Relaxed surfaces of ZnMgTe2 (P-4m2)

Miller indices refer to the conventional cell with roughly a = 4.4 Å, c = 6.2 Å. A slab's termination, or an adsorbate's site, needn't be the most stable one. Unless it was free, the lattice is the bulk crystal's, which may come from another functional.

A (100) slab (4 Mg, 8 Te and 4 Zn atoms), relaxed in r2SCAN+rVV10 with the first 8 atoms held:
16
Lattice="4.409 0 0 0 6.3189 0 0 0 29.7516" pbc="T T F"
Mg 2.205 3.159 11.569
Te 0 4.835 11.569
Zn 0 0 13.774
Te 2.205 1.484 13.774
Mg 2.205 3.159 15.978
Te 0 4.835 15.978
Zn 0 0 18.183
Te 2.205 1.484 18.183
Te 0 5.012 6.995
Mg 2.205 3.599 7.65
Zn 0 6.268 9.297
Te 2.205 1.473 9.365
Te 0 4.769 20.329
Mg 2.205 3.08 20.496
Zn 0 0.417 22.02
Te 2.205 1.544 22.805

A (001) slab (4 Mg, 8 Te and 4 Zn atoms), relaxed in r2SCAN+rVV10:
16
Lattice="6.2353 0 0 0 6.2353 0 0 0 26.9578" pbc="T T F"
Zn 0 0 8.586
Te 1.728 1.728 8.585
Te 4.507 4.507 8.585
Mg 3.118 0 10.308
Mg 0 3.118 10.308
Te 4.696 1.54 11.995
Te 1.54 4.696 11.995
Zn 3.118 3.118 13.444
Zn 0 0 13.514
Te 1.578 1.578 14.963
Te 4.657 4.657 14.963
Mg 3.118 0 16.65
Mg 0 3.118 16.65
Te 4.846 1.389 18.373
Zn 3.118 3.118 18.372
Te 1.389 4.846 18.373

A (112) slab (7 Mg, 14 Te and 7 Zn atoms), relaxed in r2SCAN+rVV10:
28
Lattice="6.2353 0 0 0 8.8774 0 0 0 27.7693" pbc="T T F"
Te 1.602 8.835 6.984
Te 1.398 4.576 7.096
Mg 2.762 2.304 7.725
Zn 2.727 6.669 7.809
Mg 0.11 0.046 9.309
Zn 0.111 4.486 9.381
Te 4.764 6.639 9.419
Te 4.783 2.338 9.544
Te 1.639 4.457 11.584
Te 1.604 0.156 11.695
Zn 3.194 2.292 11.685
Mg 3.189 6.759 11.698
Te 4.763 2.266 13.814
Zn 0.091 0.118 13.885
Mg 0.087 4.557 13.885
Te 4.763 6.848 13.956
Te 1.604 0.08 16.075
Mg 3.189 2.355 16.072
Zn 3.194 6.822 16.084
Te 1.639 4.657 16.185
Te 4.783 6.775 18.225
Te 4.764 2.475 18.35
Zn 0.111 4.628 18.388
Mg 0.11 0.19 18.461
Zn 2.727 2.445 19.96
Mg 2.762 6.809 20.044
Te 1.398 4.538 20.673
Te 1.602 0.279 20.785

A (210) slab (7 Mg, 14 Te and 7 Zn atoms), relaxed in r2SCAN+rVV10 with the first 12 atoms held:
28
Lattice="6.3189 0 0 0 9.8589 0 0 0 29.1083" pbc="T T F"
Te 1.484 0 12.089
Mg 3.159 4.929 12.089
Te 4.835 2.958 13.075
Zn 0 7.887 13.075
Mg 3.159 0.986 14.061
Te 1.484 5.915 14.061
Zn 0 3.944 15.047
Te 4.835 8.873 15.047
Te 1.484 1.972 16.033
Mg 3.159 6.901 16.033
Zn 0 0 17.019
Te 4.835 4.929 17.019
Te 1.72 7.678 8.083
Zn 0.072 9.41 8.685
Te 4.718 1.293 9.104
Zn 0.551 6.033 9.739
Te 1.703 3.794 9.997
Mg 3.229 9.006 10.086
Zn 0.035 2.086 11.103
Te 4.841 6.94 11.101
Mg 3.152 2.785 18.062
Te 1.629 7.877 18.127
Te 5.129 1.154 19.037
Zn 0.103 5.768 19.106
Mg 3.252 5.687 19.575
Mg 3.81 8.821 19.649
Te 1.504 3.781 20.061
Te 5.077 6.898 21.08
